Relaxed structures from a DFT study of these cases:
- As in place of one Ti atom 1.3 Å below the Al-terminated γ-TiAl(110) surface; indices of the four-atom cell
- As in place of one Ti atom 4.2 Å below the Al-terminated γ-TiAl(110) surface; indices of the four-atom cell

They can include metastable forms, forms that only their symmetry keeps from distorting, and reference structures, such as a clean host or a free molecule. Many lattices were held, and may come from another functional. Learned potentials proposed many of the starting structures, and made any amorphous part.

A slab (30 Al, 1 As and 23 Ti atoms), relaxed in rev-vdW-DF2 with the first 18 atoms held:
54
Lattice="8.5959 0 0 -2.7507 7.9604 0 0 0 24.7" pbc="T T F"
Al 4.298 0 5.5
Al -0.459 1.327 5.5
Al 3.381 2.654 5.5
Al -1.375 3.98 5.5
Al 2.464 5.307 5.5
Al -2.292 6.634 5.5
Ti 1.92 0.663 6.904
Ti 5.759 1.99 6.904
Ti 1.003 3.317 6.904
Ti 4.842 4.644 6.904
Ti 0.086 5.97 6.904
Ti 3.925 7.297 6.904
Al 4.298 0 8.307
Al -0.459 1.327 8.307
Al 3.381 2.654 8.307
Al -1.375 3.98 8.307
Al 2.464 5.307 8.307
Al -2.292 6.634 8.307
Ti 1.919 0.662 9.714
Ti 5.773 1.992 9.733
Ti 4.828 4.642 9.733
Ti 0.087 5.972 9.714
Ti 3.925 7.297 9.715
Ti 1.003 3.317 9.764
Al 4.288 0.005 11.11
Al -0.446 1.338 11.118
Al 3.371 2.652 11.125
Al -1.365 3.982 11.125
Al 2.452 5.296 11.118
Al -2.283 6.629 11.11
Ti 1.896 0.674 12.488
Ti 5.8 1.997 12.501
Ti 4.801 4.637 12.501
Ti 0.109 5.96 12.488
Ti 3.925 7.297 12.455
Ti 1.003 3.317 12.699
Al 8.087 1.295 13.911
Al 3.429 2.671 13.894
Al 7.171 3.965 13.894
Al 2.514 5.34 13.911
Al -2.251 6.654 13.891
Al 1.505 7.942 13.891
Ti 1.875 0.851 15.297
Ti 5.633 1.943 15.312
Ti 4.967 4.693 15.312
Ti 0.13 5.785 15.297
Ti 3.925 7.298 15.272
As 1.002 3.318 15.656
Al -2.206 6.699 16.603
Al 1.459 7.898 16.603
Al 7.971 1.289 16.687
Al 3.515 2.779 16.699
Al 7.086 3.858 16.698
Al 2.629 5.347 16.686

A slab (30 Al, 1 As and 23 Ti atoms), relaxed in rev-vdW-DF2 with the first 18 atoms held:
54
Lattice="8.5959 0 0 -2.7507 7.9604 0 0 0 24.7" pbc="T T F"
Al 4.298 0 5.5
Al -0.459 1.327 5.5
Al 3.381 2.654 5.5
Al -1.375 3.98 5.5
Al 2.464 5.307 5.5
Al -2.292 6.634 5.5
Ti 1.92 0.663 6.904
Ti 5.759 1.99 6.904
Ti 1.003 3.317 6.904
Ti 4.842 4.644 6.904
Ti 0.086 5.97 6.904
Ti 3.925 7.297 6.904
Al 4.298 0 8.307
Al -0.459 1.327 8.307
Al 3.381 2.654 8.307
Al -1.375 3.98 8.307
Al 2.464 5.307 8.307
Al -2.292 6.634 8.307
Ti 1.955 0.665 9.723
Ti 0.967 3.315 9.723
Ti 4.855 4.651 9.698
Ti 0.086 5.97 9.701
Ti 3.913 7.289 9.698
Ti 5.759 1.99 9.91
Al -0.398 1.336 11.089
Al 3.32 2.645 11.089
Al -1.324 4.022 11.107
Al 2.485 5.322 11.115
Al 6.283 6.619 11.115
Al 1.496 7.919 11.108
Ti 1.83 0.631 12.499
As 5.759 1.99 12.487
Ti 1.092 3.349 12.499
Ti 4.869 4.486 12.501
Ti 0.086 5.97 12.508
Ti 3.899 7.455 12.502
Al -0.38 1.331 13.939
Al 3.302 2.65 13.939
Al -1.318 4.037 13.923
Al 2.473 5.319 13.925
Al 6.294 6.622 13.925
Al 1.489 7.904 13.924
Ti 5.759 1.989 15.076
Ti 4.851 4.665 15.34
Ti 3.916 7.275 15.34
Ti 1.973 0.672 15.377
Ti 0.95 3.308 15.377
Ti 0.086 5.97 15.417
Al 4.347 0.037 16.639
Al 8.085 1.315 16.627
Al 3.434 2.665 16.627
Al 7.171 3.943 16.638
Al 2.482 5.297 16.658
Al 6.285 6.644 16.659
